Relaxed surfaces of TiFeCo2 (P4/mmm)

Miller indices refer to the conventional cell with roughly a = 2.9 Å, c = 5.8 Å. A slab's termination, or an adsorbate's site, needn't be the most stable one. Unless it was free, the lattice is the bulk crystal's, which may come from another functional.

A (110) slab (10 Co, 5 Fe and 5 Ti atoms, net moment 25.6 μB), relaxed in r2SCAN:
20
Lattice="4.1367 0 0 0 5.7972 0 0 0 22.9734" pbc="T T F"
Ti 0 0 7.216
Fe 0 2.899 7.421
Co 2.068 1.523 7.511
Co 2.068 4.274 7.511
Ti 2.068 0 9.381
Co 0 1.499 9.428
Fe 2.068 2.899 9.435
Co 0 4.299 9.428
Ti 0 0 11.487
Co 2.068 1.514 11.487
Fe 0 2.899 11.487
Co 2.068 4.283 11.487
Co 0 1.499 13.546
Fe 2.068 2.899 13.538
Co 0 4.299 13.546
Ti 2.068 0 13.592
Co 2.068 1.523 15.462
Co 2.068 4.274 15.462
Fe 0 2.899 15.553
Ti 0 0 15.758

A (102) slab (12 Co, 6 Fe and 6 Ti atoms, net moment 31.4 μB), relaxed in r2SCAN:
24
Lattice="2.9251 0 0 0 8.236 0 0 0 25.0995" pbc="T T F"
Ti 0 4.121 7.314
Co 1.463 1.972 7.516
Fe 0 8.167 7.45
Co 1.463 6.186 7.6
Ti 0 2.018 9.43
Co 1.463 4.115 9.48
Fe 0 6.117 9.47
Co 1.463 8.131 9.459
Fe 0 4.042 11.512
Co 1.463 6.047 11.482
Ti 0 8.166 11.526
Co 1.463 2.037 11.576
Co 1.463 3.971 13.524
Fe 0 1.966 13.588
Ti 0 6.078 13.573
Co 1.463 8.197 13.618
Co 1.463 1.893 15.619
Co 1.463 6.113 15.641
Fe 0 8.127 15.629
Ti 0 3.99 15.67
Co 1.463 8.059 17.499
Co 1.463 4.037 17.584
Fe 0 6.077 17.649
Ti 0 1.888 17.786

A (111) slab (24 Co, 12 Fe and 12 Ti atoms, net moment 65.3 μB), relaxed in r2SCAN:
48
Lattice="4.1367 0 0 0 12.3102 0 0 0 26.3885" pbc="T T F"
Fe 0 2.737 7.579
Co 2.068 4.02 8.02
Co 0 10.195 8.011
Ti 0 5.52 8.23
Ti 2.068 11.751 8.305
Co 0 0.719 8.938
Co 2.068 6.858 8.977
Fe 2.068 2.014 9.229
Fe 0 8.159 9.356
Co 2.068 9.496 9.721
Co 0 3.358 9.81
Ti 0 10.902 10.232
Ti 2.068 4.782 10.259
Co 2.068 0.032 10.749
Co 0 6.184 10.787
Fe 2.068 7.504 11.245
Fe 0 1.345 11.267
Co 2.068 2.633 11.713
Co 0 8.791 11.731
Ti 0 4.082 12.242
Ti 2.068 10.224 12.198
Co 2.068 5.513 12.737
Co 0 11.645 12.725
Fe 2.068 0.637 13.178
Fe 0 6.808 13.211
Co 0 1.932 13.651
Co 2.068 8.11 13.663
Ti 2.068 3.363 14.147
Ti 0 9.531 14.19
Co 0 4.811 14.675
Co 2.068 10.964 14.657
Fe 2.068 6.1 15.122
Fe 0 12.251 15.143
Co 2.068 1.261 15.602
Co 0 7.412 15.64
Ti 0 2.663 16.13
Ti 2.068 8.853 16.157
Co 2.068 4.086 16.579
Co 0 10.258 16.668
Fe 2.068 11.596 17.033
Fe 0 5.431 17.159
Co 0 0.587 17.412
Co 2.068 6.726 17.45
Ti 0 8.004 18.083
Ti 2.068 1.925 18.158
Co 0 3.424 18.368
Co 2.068 9.56 18.377
Fe 2.068 4.708 18.81

A (101) slab (16 Co, 8 Fe and 8 Ti atoms, net moment 42.4 μB), relaxed in r2SCAN:
32
Lattice="2.9251 0 0 0 12.9866 0 0 0 25.146" pbc="T T F"
Fe 0 2.443 7.538
Co 1.463 0.707 8.229
Co 1.463 7.222 8.234
Ti 0 5.267 8.558
Ti 0 11.653 8.562
Co 1.463 3.212 9.293
Co 1.463 9.682 9.39
Fe 0 1.268 10.028
Fe 0 7.779 9.982
Co 1.463 5.853 10.638
Co 1.463 12.35 10.623
Ti 0 10.335 11.229
Ti 0 3.873 11.256
Co 1.463 1.855 11.913
Co 1.463 8.324 11.93
Fe 0 6.452 12.572
Fe 0 12.933 12.574
Co 1.463 4.543 13.233
Co 1.463 11.061 13.216
Ti 0 2.525 13.89
Ti 0 9.05 13.917
Co 1.463 0.545 14.508
Co 1.463 7.035 14.523
Fe 0 5.13 15.118
Fe 0 11.606 15.164
Co 1.463 9.703 15.756
Co 1.463 3.187 15.853
Ti 0 1.131 16.588
Ti 0 7.732 16.584
Co 1.463 5.691 16.917
Co 1.463 12.163 16.912
Fe 0 3.955 17.608
